Relaxed point defects in Al2SiO5 (Pnnm)

Each is one defect in a periodic cell, named by the atoms that it adds and removes. Nearby atoms may have rearranged, and its site needn't be the most stable one. Unless it was free, the lattice is the bulk crystal's, which may come from another functional.

One interstitial Cl atom (Al16ClO40Si8, charge -1), loosely relaxed in r2SCAN:
65
Lattice="7.7914 0 5.5579 -7.7914 0 5.5579 0 -7.8968 5.5579" pbc="T T T"
O 0.597 -1.082 2.776
O 3.094 -0.787 2.814
O 2.103 -2.895 4.111
O -1.704 -1.11 4.2
Al 0.009 -0.021 4.224
O -0.679 -6.826 5.569
Al -0.995 -5.042 5.57
O 0.804 -4.763 5.565
O -0.782 -3.166 5.579
O -3.274 -2.895 5.57
Al 1.021 -2.886 5.571
O 4.491 -2.839 5.57
Si -1.902 -1.983 5.572
O 0.64 -1.094 5.57
Al -0.012 -7.87 6.918
O -1.705 -1.107 6.944
O 6.019 -1.069 6.914
Al 0.004 -0.022 6.916
O 1.642 -6.769 6.973
O -2.093 -4.976 7.025
Al -3.874 -3.959 7.003
Al 3.876 -3.926 7
O -5.684 -2.901 7.012
O 2.102 -2.9 7.03
O -3.097 -7.111 8.239
Al 2.878 -6.814 8.321
Si -1.994 -5.936 8.344
O 3.311 -5.038 8.34
O -3.304 -2.857 8.345
Si -5.809 -1.957 8.339
Al -2.88 -1.082 8.34
O 3.094 -0.786 8.316
Al -4.914 -6.813 8.374
O -0.614 -6.822 8.374
Si 5.797 -5.937 8.356
O -4.481 -5.036 8.359
O 4.489 -2.856 8.351
Si 1.983 -1.956 8.356
O 0.598 -1.08 8.361
Al 4.912 -1.08 8.362
O 4.694 -7.112 8.475
O -6.147 -6.771 9.722
O -2.115 -5.007 9.684
O 5.703 -4.968 9.67
Al 3.92 -3.958 9.695
Al -3.917 -3.923 9.698
O 2.111 -2.892 9.686
O 1.793 -6.846 9.79
O -1.769 -1.075 9.786
Cl -3.884 -7.663 11.129
O -0.579 -6.829 11.127
Si -5.834 -5.961 11.126
Si 1.917 -5.918 11.125
Al -1.018 -5.066 11.128
O 3.31 -5.037 11.126
O -4.544 -4.922 11.127
O 0.8 -4.74 11.117
O -0.796 -3.173 11.141
Al 1.014 -2.845 11.127
Si -1.899 -1.983 11.131
O 0.589 -1.072 11.128
O 1.791 -6.839 12.463
O -2.121 -5.016 12.57
O -0.615 -6.823 13.883
Al -0.009 -7.871 15.338

One interstitial Cl atom (Al16ClO40Si8, charge +1), loosely relaxed in r2SCAN:
65
Lattice="7.7914 0 5.5579 -7.7914 0 5.5579 0 -7.8968 5.5579" pbc="T T T"
Al -0.003 -0.075 1.393
O 0.59 -1.138 2.812
O 2.196 -2.884 4.125
O -1.808 -1.006 4.238
O 0.854 -4.647 5.529
O -0.341 -6.716 5.558
Si 1.512 -6.11 5.552
Al -0.989 -4.927 5.559
O -0.767 -3.091 5.578
O 4.499 -2.964 5.56
O -3.291 -2.859 5.561
Al 1.066 -2.797 5.555
Si -1.921 -1.954 5.563
O 0.643 -1.054 5.559
O 6.013 -1.059 6.875
O -1.814 -0.99 6.879
O 1.685 -6.879 6.972
O -2.064 -4.983 6.988
Al -3.894 -3.942 6.977
O -5.67 -2.923 7.007
O 2.183 -2.905 6.991
Al 3.941 -3.927 7.06
O -3.093 -7.099 8.206
Al -4.908 -6.807 8.325
O -0.602 -6.845 8.339
Al 2.885 -6.807 8.343
Si -1.97 -5.936 8.307
O -4.479 -5.032 8.345
O 3.317 -5.033 8.333
O -3.258 -2.846 8.309
Si -5.784 -1.973 8.33
Si 2.004 -1.977 8.335
Al -2.879 -1.069 8.344
O 0.587 -1.14 8.303
Al 4.912 -1.071 8.332
O -4.687 -0.784 8.27
Si 5.822 -5.936 8.378
O 4.533 -2.847 8.364
O 3.102 -0.787 8.359
O 4.7 -7.099 8.501
O -2.097 -4.99 9.647
Al -3.848 -3.924 9.615
O -6.096 -6.899 9.703
O 5.726 -4.971 9.69
Al 3.906 -3.942 9.7
O 2.128 -2.908 9.668
Al -0.004 -0.081 9.725
Al 0.034 -7.88 9.776
O 1.797 -6.854 9.783
O -1.772 -1.071 9.801
Cl -3.6 -6.824 11.129
O -0.583 -6.802 11.115
Si 1.934 -5.916 11.112
O -4.529 -5.352 11.117
Al -0.99 -5.045 11.118
O 3.328 -5.04 11.116
O 0.82 -4.742 11.097
O -0.788 -3.183 11.13
Al 1.03 -2.878 11.115
Si -1.907 -2.026 11.121
O 0.591 -1.107 11.118
O 1.787 -6.841 12.448
Al 0.031 -7.877 12.457
O -2.097 -4.995 12.593
O -0.601 -6.844 13.9

One interstitial Cl atom (Al16ClO40Si8, atomic moments summing to 0.9 μB), loosely relaxed in r2SCAN:
65
Lattice="7.7914 0 5.5579 -7.7914 0 5.5579 0 -7.8968 5.5579" pbc="T T T"
O 0.606 -1.071 2.77
O 3.103 -0.771 2.84
O 2.116 -2.895 4.106
O -1.726 -1.081 4.199
O 0.793 -4.723 5.534
O -0.614 -6.807 5.555
Si 1.916 -5.88 5.564
Al -1.005 -5.032 5.559
O -0.765 -3.152 5.588
O -3.258 -2.899 5.554
Al 1.034 -2.843 5.558
O 4.5 -2.847 5.558
Si -1.888 -1.995 5.552
O 0.641 -1.068 5.56
Al -0.01 -7.888 6.903
O 1.754 -6.795 6.916
O 6.032 -1.051 6.891
O -1.765 -1.049 6.893
O -2.09 -4.981 7.01
Al -3.871 -3.946 6.99
Al 3.902 -3.931 6.991
O -5.655 -2.872 7
O 2.112 -2.903 7.01
O -3.076 -7.105 8.278
Al -4.884 -6.796 8.323
O -0.58 -6.805 8.345
Al 2.9 -6.794 8.349
Si -1.968 -5.926 8.334
Si 5.826 -5.924 8.345
O -4.477 -5.026 8.34
O 3.317 -5.026 8.335
O 4.505 -2.851 8.338
O -3.284 -2.85 8.333
Si 1.993 -1.952 8.33
Si -5.797 -1.949 8.341
O 0.602 -1.072 8.339
Al 4.92 -1.082 8.326
O 3.104 -0.775 8.274
O 4.717 -7.101 8.414
Al -2.879 -1.08 8.353
O -2.108 -5.003 9.675
O 5.71 -4.968 9.662
Al -3.891 -3.93 9.683
Al 3.92 -3.946 9.682
O 2.132 -2.871 9.673
Al 0.034 -7.885 9.769
O -6.002 -6.823 9.78
O 1.788 -6.824 9.782
O -1.755 -1.058 9.78
Al -0.019 -0.003 9.772
Cl -3.88 -7.884 11.124
O -0.585 -6.808 11.115
Si 1.924 -5.894 11.114
O -4.507 -4.975 11.118
Al -1.003 -5.038 11.116
O 3.32 -5.03 11.115
O 0.812 -4.72 11.116
O -0.784 -3.157 11.122
Al 1.031 -2.839 11.117
Si -1.896 -1.983 11.118
O 0.614 -1.069 11.117
Al 0.048 -7.872 12.459
O 1.789 -6.822 12.451
O -2.107 -5.009 12.557
O -0.574 -6.804 13.891
